Relaxed structures: P-3m1 MgO2H2(0001) on F-43m CdS(111)A

7 cells of MgO2H2(0001) on 4 of CdS(111)A, with [41-50] along [10-1]; the film is strained by +0.4% and +0.4% in the plane and +0.1% along its normal. The learned potential PET-MAD placed the film on the substrate, for up to three pairs of terminations. DFT then relaxed up to 6 Å on each side of the interface, with the rest of the substrate held and the rest of the film rigid, and the same atoms of each slab alone.

The interface (28 Cd, 56 H, 28 Mg, 56 O and 28 S atoms), relaxed in r2SCAN+rVV10:
196
Lattice="8.2902 0 0 -4.1451 7.1795 0 0 0 56" pbc="T T F"
S 4.142 2.344 6.73
S -2.031 6.013 6.733
S 2.023 6.007 6.731
Cd 4.143 0.003 7.684
Cd 2.458 3.814 7.726
Cd 5.827 3.816 7.72
Cd 4.139 6.735 7.722
S -0.002 0.014 10.213
S 4.142 0 10.249
S -2.066 3.585 10.213
S 2.059 3.585 10.216
Cd 2.086 1.189 11.055
Cd 6.199 1.188 11.054
Cd -0.005 4.804 11.055
Cd 4.142 4.788 11.073
S 2.072 1.197 13.596
S 6.218 1.197 13.596
S 0 4.786 13.596
S 4.145 4.786 13.596
Cd 0 2.393 14.442
Cd 4.145 2.393 14.442
Cd -2.073 5.983 14.442
Cd 2.072 5.983 14.442
S 0 2.393 16.981
S 4.145 2.393 16.981
S -2.073 5.983 16.981
S 2.072 5.983 16.981
Cd 0 0 17.827
Cd 4.145 0 17.827
Cd -2.073 3.59 17.827
Cd 2.072 3.59 17.827
S 0 0 20.365
S 4.145 0 20.365
S -2.073 3.59 20.365
S 2.072 3.59 20.365
Cd 2.072 1.197 21.211
Cd 6.218 1.197 21.211
Cd 0 4.786 21.211
Cd 4.145 4.786 21.211
S 2.072 1.197 23.75
S 6.218 1.197 23.75
S 0 4.786 23.75
S 4.145 4.786 23.75
Cd 0.002 2.396 24.499
Cd -2.068 5.981 24.493
Cd 2.071 5.98 24.498
Cd 4.148 2.392 24.868
S 0.005 2.395 27.006
S -2.064 5.978 26.999
S 2.07 5.988 27.005
Cd -4.138 7.176 27.278
S 4.145 2.397 27.59
Cd -1.877 3.696 28.178
Cd 1.887 3.704 28.181
Cd 0 6.964 28.18
S 0.004 4.788 29.599
H 6.523 0.291 31.476
H 1.164 1.44 31.479
H 4.175 2.405 31.453
H -1.023 3.577 31.53
H 1.606 4.503 31.526
H 4.838 5.501 31.477
H -0.509 6.314 31.528
O 6.539 0.344 32.432
O 1.202 1.39 32.434
O 4.173 2.406 32.41
O 4.777 5.488 32.432
O -1.149 3.441 32.471
O 1.79 4.46 32.465
O -0.561 6.497 32.468
Mg 2.988 1.037 33.441
Mg 5.951 2.066 33.443
Mg 3.578 4.117 33.439
Mg 0.027 0.014 33.463
Mg 0.617 3.096 33.508
Mg -1.744 5.142 33.508
Mg 1.209 6.163 33.506
O 4.764 0.708 34.499
O -0.573 1.715 34.509
O 2.407 2.744 34.499
O 5.346 3.769 34.5
O 2.999 5.822 34.506
O -2.344 6.862 34.508
O 0.028 4.8 34.565
H 4.754 0.724 35.46
H -0.615 1.693 35.469
H 2.429 2.742 35.46
H 5.329 3.756 35.461
H 0.027 4.797 35.527
H 3.039 5.795 35.466
H -2.34 6.914 35.468
H 6.525 0.317 36.095
H 1.184 1.416 36.095
H 4.174 2.405 36.094
H -1.16 3.432 36.094
H 1.801 4.459 36.094
H 4.806 5.495 36.095
H -0.566 6.504 36.094
O 6.54 0.356 37.055
O 1.211 1.382 37.055
O 4.171 2.408 37.055
O -1.158 3.433 37.055
O 1.803 4.459 37.055
O 4.764 5.484 37.055
O -0.566 6.51 37.055
Mg 0.026 0.014 38.09
Mg 2.987 1.039 38.09
Mg 5.948 2.065 38.09
Mg 0.619 3.091 38.09
Mg 3.579 4.116 38.09
Mg -1.75 5.142 38.09
Mg 1.211 6.168 38.09
O 4.763 0.696 39.126
O -0.566 1.722 39.126
O 2.395 2.748 39.126
O 5.356 3.773 39.126
O 0.026 4.799 39.126
O 2.987 5.825 39.126
O -2.342 6.85 39.126
H 4.764 0.697 40.091
H -0.565 1.722 40.091
H 2.396 2.748 40.091
H 5.357 3.774 40.091
H 0.027 4.799 40.091
H 2.988 5.825 40.091
H -2.341 6.851 40.091
H 6.541 0.357 40.667
H 1.211 1.382 40.667
H 4.172 2.408 40.667
H -1.157 3.433 40.667
H 1.803 4.459 40.667
H 4.764 5.485 40.667
H -0.565 6.51 40.667
O 6.54 0.356 41.632
O 1.211 1.382 41.632
O 4.171 2.408 41.632
O -1.158 3.433 41.632
O 1.803 4.459 41.632
O 4.764 5.484 41.632
O -0.566 6.51 41.632
Mg 0.026 0.014 42.667
Mg 2.987 1.039 42.667
Mg 5.948 2.065 42.667
Mg 0.619 3.091 42.667
Mg 3.579 4.116 42.667
Mg -1.75 5.142 42.667
Mg 1.211 6.168 42.667
O 4.763 0.696 43.703
O -0.566 1.722 43.703
O 2.395 2.748 43.703
O 5.356 3.773 43.703
O 0.026 4.799 43.703
O 2.987 5.825 43.703
O -2.342 6.85 43.703
H 4.764 0.697 44.668
H -0.565 1.722 44.668
H 2.396 2.748 44.668
H 5.357 3.774 44.668
H 0.027 4.799 44.668
H 2.988 5.825 44.668
H -2.341 6.851 44.668
H 6.543 0.357 45.29
H 1.214 1.383 45.29
H 4.174 2.409 45.29
H -1.155 3.434 45.29
H 1.806 4.46 45.29
H 4.766 5.485 45.29
H -0.563 6.511 45.29
O 6.545 0.361 46.249
O 1.216 1.386 46.249
O 4.176 2.412 46.249
O -1.153 3.438 46.249
O 1.808 4.463 46.249
O 4.769 5.489 46.249
O -0.561 6.514 46.249
Mg 0.03 0.017 47.292
Mg 2.99 1.043 47.292
Mg 5.951 2.068 47.292
Mg 0.622 3.094 47.292
Mg 3.583 4.12 47.292
Mg -1.747 5.145 47.292
Mg 1.214 6.171 47.292
O 4.767 0.7 48.313
O -0.563 1.726 48.313
O 2.398 2.751 48.313
O 5.359 3.777 48.313
O 0.03 4.803 48.313
O 2.99 5.828 48.313
O -2.339 6.854 48.313
H 4.777 0.703 49.268
H -0.552 1.729 49.268
H 2.409 2.754 49.268
H 5.369 3.78 49.268
H 0.04 4.806 49.268
H 3.001 5.831 49.268
H -2.329 6.857 49.268

The strained slab of P-3m1 MgO2H2(0001) alone (56 H, 28 Mg and 56 O atoms), relaxed in r2SCAN+rVV10:
140
Lattice="8.2902 0 0 -4.1451 7.1795 0 0 0 32" pbc="T T F"
H 6.543 0.353 7.107
H 1.213 1.379 7.107
H 4.174 2.404 7.107
H -1.155 3.43 7.107
H 1.805 4.455 7.107
H 4.766 5.481 7.107
H -0.563 6.507 7.107
O 6.541 0.355 8.063
O 1.211 1.381 8.064
O 4.172 2.406 8.063
O -1.157 3.432 8.063
O 1.803 4.458 8.063
O 4.764 5.484 8.063
O -0.565 6.509 8.063
Mg 0.027 0.013 9.092
Mg 2.988 1.039 9.092
Mg 5.949 2.065 9.092
Mg 0.619 3.09 9.092
Mg 3.58 4.116 9.092
Mg -1.75 5.142 9.092
Mg 1.211 6.167 9.092
O 4.764 0.697 10.131
O -0.565 1.723 10.131
O 2.396 2.749 10.131
O 5.356 3.774 10.131
O 0.027 4.8 10.131
O 2.988 5.825 10.131
O -2.342 6.851 10.131
H 4.763 0.698 11.092
H -0.567 1.723 11.092
H 2.394 2.749 11.092
H 5.355 3.774 11.092
H 0.025 4.8 11.092
H 2.986 5.826 11.092
H -2.343 6.851 11.092
H 6.537 0.356 11.714
H 1.208 1.382 11.714
H 4.169 2.408 11.714
H -1.161 3.433 11.714
H 1.8 4.459 11.714
H 4.761 5.484 11.714
H -0.569 6.51 11.714
O 6.537 0.357 12.675
O 1.208 1.383 12.675
O 4.169 2.408 12.675
O -1.161 3.434 12.675
O 1.8 4.46 12.675
O 4.761 5.485 12.675
O -0.569 6.511 12.675
Mg 0.024 0.015 13.71
Mg 2.984 1.04 13.71
Mg 5.945 2.066 13.71
Mg 0.616 3.092 13.71
Mg 3.576 4.117 13.71
Mg -1.753 5.143 13.71
Mg 1.208 6.169 13.71
O 4.76 0.697 14.746
O -0.569 1.723 14.746
O 2.392 2.749 14.746
O 5.353 3.774 14.746
O 0.023 4.8 14.746
O 2.984 5.825 14.746
O -2.345 6.851 14.746
H 4.762 0.698 15.711
H -0.568 1.723 15.711
H 2.393 2.749 15.711
H 5.354 3.775 15.711
H 0.024 4.8 15.711
H 2.985 5.826 15.711
H -2.344 6.852 15.711
H 6.538 0.357 16.286
H 1.208 1.383 16.286
H 4.169 2.409 16.286
H -1.16 3.434 16.286
H 1.8 4.46 16.286
H 4.761 5.486 16.286
H -0.568 6.511 16.286
O 6.537 0.357 17.251
O 1.208 1.383 17.251
O 4.169 2.408 17.251
O -1.161 3.434 17.251
O 1.8 4.46 17.251
O 4.761 5.485 17.251
O -0.569 6.511 17.251
Mg 0.024 0.015 18.287
Mg 2.984 1.04 18.287
Mg 5.945 2.066 18.287
Mg 0.616 3.092 18.287
Mg 3.576 4.117 18.287
Mg -1.753 5.143 18.287
Mg 1.208 6.169 18.287
O 4.76 0.697 19.322
O -0.569 1.723 19.322
O 2.392 2.749 19.322
O 5.353 3.774 19.322
O 0.023 4.8 19.322
O 2.984 5.825 19.322
O -2.345 6.851 19.322
H 4.762 0.698 20.288
H -0.568 1.723 20.288
H 2.393 2.749 20.288
H 5.354 3.775 20.288
H 0.024 4.8 20.288
H 2.985 5.826 20.288
H -2.344 6.852 20.288
H 6.54 0.358 20.91
H 1.211 1.384 20.91
H 4.171 2.409 20.91
H -1.158 3.435 20.91
H 1.803 4.461 20.91
H 4.764 5.486 20.91
H -0.566 6.512 20.91
O 6.542 0.361 21.869
O 1.213 1.387 21.869
O 4.174 2.413 21.869
O -1.156 3.438 21.869
O 1.805 4.464 21.869
O 4.766 5.49 21.869
O -0.564 6.515 21.869
Mg 0.027 0.018 22.912
Mg 2.987 1.044 22.912
Mg 5.948 2.069 22.912
Mg 0.619 3.095 22.912
Mg 3.58 4.12 22.912
Mg -1.75 5.146 22.912
Mg 1.211 6.172 22.912
O 4.764 0.701 23.932
O -0.566 1.727 23.932
O 2.395 2.752 23.932
O 5.356 3.778 23.932
O 0.027 4.804 23.932
O 2.987 5.829 23.932
O -2.342 6.855 23.932
H 4.774 0.704 24.887
H -0.555 1.73 24.887
H 2.406 2.755 24.887
H 5.367 3.781 24.887
H 0.037 4.806 24.887
H 2.998 5.832 24.887
H -2.332 6.858 24.887
